Relaxed surfaces of NTi2In (P63/mmc)

Miller indices refer to the conventional cell with roughly a = 3.0 Å, c = 14.0 Å. A slab's termination, or an adsorbate's site, needn't be the most stable one. Unless it was free, the lattice is the bulk crystal's, which may come from another functional.

A (0001) slab (2 In, 2 N and 4 Ti atoms), relaxed in r2SCAN with the first 3 atoms held:
8
Lattice="3.0723 0 0 -1.5362 2.6607 0 0 0 26.3137" pbc="T T F"
In 0 1.774 11.963
Ti 1.536 0.887 14.351
N 0 0 15.463
Ti 0 1.774 7.361
N 0 0 8.455
Ti 1.536 0.887 9.563
Ti 0 1.774 16.589
In 1.536 0.887 19.024

A (0001) slab (4 In, 4 N and 8 Ti atoms), relaxed in r2SCAN:
16
Lattice="3.0723 0 0 0 5.3214 0 0 0 28.7011" pbc="T T F"
In 1.536 3.692 7.378
Ti 1.536 1.01 9.725
Ti 0 3.644 9.776
N 0 0.111 10.825
N 1.536 2.758 10.9
Ti 0 1.862 11.957
Ti 1.536 4.547 11.956
In 0 3.657 14.342
In 1.536 0.997 14.359
Ti 0 1.886 16.745
Ti 1.536 4.523 16.744
N 0 0.097 17.801
N 1.536 2.772 17.876
Ti 1.536 0.983 18.925
Ti 0 3.671 18.977
In 0 1.032 21.323

A (10-11) slab (16 In, 16 N and 32 Ti atoms), relaxed in r2SCAN:
64
Lattice="6.1447 0 0 1.5362 14.2516 0 0 0 25.1557" pbc="T T F"
In 3.087 10.559 7.506
In 6.13 10.561 7.507
N 6.145 0.113 7.608
Ti 1.534 8.114 8.215
Ti 4.61 8.124 8.229
Ti 1.494 0.865 8.486
Ti 4.65 0.864 8.485
N 3.072 6.876 8.664
N 6.144 6.868 8.654
Ti 1.537 12.821 8.771
Ti 4.608 12.776 8.934
In 3.072 3.189 9.422
Ti 1.536 5.689 9.376
Ti 4.608 5.692 9.377
In 6.144 3.175 9.489
N 3.065 13.686 9.949
N 6.152 13.686 9.948
In 1.537 10.191 10.232
In 4.608 10.172 10.263
Ti 3.071 7.687 10.678
Ti 6.146 7.69 10.673
Ti 3.073 0.393 10.991
Ti 6.144 0.378 11.018
N 1.535 6.393 11.305
N 4.609 6.393 11.304
Ti 3.068 12.33 11.519
Ti 6.149 12.329 11.518
Ti 3.071 5.113 11.929
Ti 6.146 5.119 11.935
In 1.543 2.606 12.181
In 4.601 2.607 12.184
N 1.536 13.249 12.584
N 4.609 13.268 12.571
In 3.065 9.658 12.975
In 6.152 9.658 12.972
Ti 4.608 7.145 13.221
Ti 1.537 7.152 13.227
Ti 3.077 14.186 13.637
Ti 6.14 14.187 13.637
N 3.073 5.871 13.851
N 6.144 5.872 13.852
Ti 4.609 11.886 14.138
Ti 1.536 11.872 14.165
Ti 1.537 4.577 14.477
Ti 4.608 4.574 14.482
In 3.072 2.074 14.923
In 6.145 2.093 14.893
N 3.08 12.83 15.207
N 6.137 12.83 15.207
In 1.537 9.076 15.734
In 4.609 9.089 15.667
Ti 3.072 6.575 15.779
Ti 6.145 6.572 15.779
Ti 1.536 13.74 16.222
Ti 4.608 13.695 16.385
N 1.536 5.388 16.492
N 4.609 5.397 16.502
Ti 3.115 11.4 16.67
Ti 6.103 11.401 16.671
Ti 6.143 4.14 16.927
Ti 3.074 4.151 16.94
N 4.609 12.152 17.548
In 4.623 1.704 17.649
In 1.522 1.706 17.65

A (10-12) slab (10 In, 10 N and 20 Ti atoms), relaxed in r2SCAN:
40
Lattice="3.0723 0 0 0 14.9782 0 0 0 27.0974" pbc="T T F"
Ti 0 11.283 7.613
In 0 8.424 7.87
Ti 1.536 5.935 8.335
N 0 4.628 8.56
N 1.536 12.137 8.558
In 0 0.82 8.78
Ti 1.536 3.343 9.077
Ti 1.536 10.402 9.82
Ti 0 12.82 9.76
In 1.536 7.64 10.634
Ti 0 5.075 10.687
N 1.536 3.714 11.103
N 0 11.184 11.057
In 1.536 14.811 11.326
Ti 0 2.365 11.521
Ti 0 9.528 12.34
Ti 1.536 11.916 12.27
Ti 1.536 4.13 13.138
In 0 6.665 13.185
N 0 2.763 13.549
N 1.536 10.252 13.549
In 0 13.839 13.913
Ti 1.536 1.395 13.959
Ti 1.536 8.587 14.827
Ti 0 10.976 14.757
Ti 0 3.16 15.576
In 1.536 5.692 15.772
N 1.536 1.812 15.995
N 0 9.32 16.04
Ti 0 0.45 16.41
In 1.536 12.864 16.464
Ti 0 7.683 17.337
Ti 1.536 10.101 17.277
Ti 1.536 2.182 18.02
In 0 4.706 18.317
N 0 0.897 18.538
N 1.536 8.367 18.54
Ti 1.536 14.569 18.762
In 0 12.079 19.228
Ti 0 9.22 19.485

A (10-13) slab (20 In, 20 N and 40 Ti atoms), relaxed in r2SCAN:
80
Lattice="3.0723 0 0 0 32.2331 0 0 0 26.2573" pbc="T T F"
N 0 32.05 7.526
In 1.536 3.61 8.12
In 0 19.619 8.124
Ti 1.536 0.516 8.428
Ti 1.536 14.287 8.419
Ti 1.536 24.827 8.44
In 0 27.405 8.419
Ti 0 30.395 8.435
N 1.536 7.427 8.498
Ti 0 8.756 8.484
In 1.536 11.328 8.471
N 0 23.493 8.456
Ti 0 16.572 8.709
Ti 0 6.071 8.797
Ti 1.536 22.14 8.774
N 1.536 30.953 9.643
N 0 14.793 9.691
In 0 2.214 10.467
In 1.536 18.321 10.544
Ti 0 23.602 10.625
Ti 1.536 29.053 10.622
Ti 1.536 7.511 10.67
Ti 0 12.962 10.654
N 1.536 22.192 10.834
N 0 6.1 10.861
In 0 10.071 11.017
Ti 1.536 15.331 10.995
In 1.536 26.171 10.956
Ti 0 31.445 10.955
Ti 1.536 4.701 11.066
Ti 0 20.793 11.057
N 0 29.591 11.943
N 1.536 13.482 11.996
In 1.536 0.842 12.879
Ti 0 6.182 12.942
In 0 16.959 12.931
Ti 1.536 22.289 12.906
Ti 0 27.76 12.947
Ti 1.536 11.653 12.994
N 1.536 4.764 13.129
N 0 20.88 13.129
Ti 0 3.345 13.315
Ti 0 14.001 13.31
In 0 24.801 13.326
Ti 1.536 30.108 13.263
In 1.536 8.685 13.378
Ti 1.536 19.472 13.352
N 0 12.17 14.314
N 1.536 28.278 14.261
Ti 1.536 4.826 15.192
Ti 0 20.967 15.2
In 0 31.69 15.24
Ti 0 10.316 15.302
In 1.536 15.59 15.301
Ti 1.536 26.429 15.263
N 0 3.428 15.396
N 1.536 19.569 15.423
Ti 1.536 2.017 15.587
Ti 1.536 12.708 15.635
Ti 0 18.159 15.633
Ti 0 28.798 15.603
In 1.536 23.44 15.713
In 0 7.314 15.79
N 1.536 10.808 16.614
N 0 26.968 16.567
Ti 0 3.456 17.46
Ti 1.536 19.621 17.483
Ti 0 25.189 17.548
Ti 0 0.771 17.773
N 1.536 2.1 17.759
Ti 1.536 9.012 17.83
Ti 0 11.366 17.822
In 0 14.356 17.838
Ti 1.536 16.934 17.817
N 0 18.268 17.801
Ti 1.536 27.474 17.838
In 1.536 30.433 17.786
In 1.536 5.917 18.138
In 0 22.142 18.133
N 0 9.711 18.732

A (20-23) slab (16 In, 16 N and 32 Ti atoms), relaxed in r2SCAN with the first 25 atoms held:
64
Lattice="3.0723 0 0 1.5362 29.1176 0 0 0 25.1631" pbc="T T F"
N 3.072 5.274 10.655
Ti 1.536 3.96 11.203
Ti 3.072 13.562 11.173
In 1.536 23.32 11.188
N 3.072 26.929 11.295
In 3.072 1.421 11.401
Ti 1.536 11.179 11.416
Ti 3.072 20.781 11.387
N 1.536 19.468 11.934
In 1.536 8.397 12.468
Ti 3.072 18.154 12.482
Ti 1.536 27.757 12.453
N 3.072 12.006 12.574
Ti 3.072 5.858 12.666
In 1.536 15.615 12.681
Ti 3.072 25.373 12.696
N 1.536 4.544 13.214
Ti 1.536 12.833 13.732
In 3.072 22.591 13.747
Ti 3.072 3.231 13.762
Ti 1.536 20.052 13.945
N 1.536 26.2 13.854
In 1.536 0.692 13.96
Ti 3.072 10.449 13.975
N 3.072 18.738 14.493
In 1.536 9.82 7.229
Ti 3.072 7.274 7.72
N 1.536 5.986 8.042
In 3.072 23.941 8.552
In 1.536 2.211 8.702
Ti 3.072 4.744 8.67
Ti 1.536 14.2 8.705
Ti 3.072 11.907 8.88
Ti 1.536 21.416 9.001
N 1.536 27.64 9.002
N 3.072 20.13 9.323
Ti 3.072 28.455 9.766
In 3.072 9.165 9.893
In 3.072 16.387 9.917
N 1.536 12.709 10.049
Ti 1.536 18.899 9.952
Ti 1.536 6.603 10.124
Ti 1.536 26.114 10.105
Ti 1.536 17.401 15.019
Ti 3.072 27.058 15.019
Ti 1.536 5.055 15.205
In 3.072 7.565 15.226
N 1.536 11.302 15.158
In 3.072 14.851 15.249
Ti 1.536 24.654 15.218
N 3.072 3.819 15.838
Ti 1.536 2.531 16.161
N 3.072 25.509 16.346
Ti 3.072 12.079 16.363
Ti 1.536 9.762 16.528
Ti 3.072 19.29 16.468
In 1.536 21.814 16.499
In 3.072 0.033 16.736
N 1.536 18.059 17.092
N 3.072 10.472 17.389
Ti 3.072 16.773 17.415
Ti 1.536 26.278 17.494
Ti 3.072 24.031 17.695
In 1.536 14.251 17.894
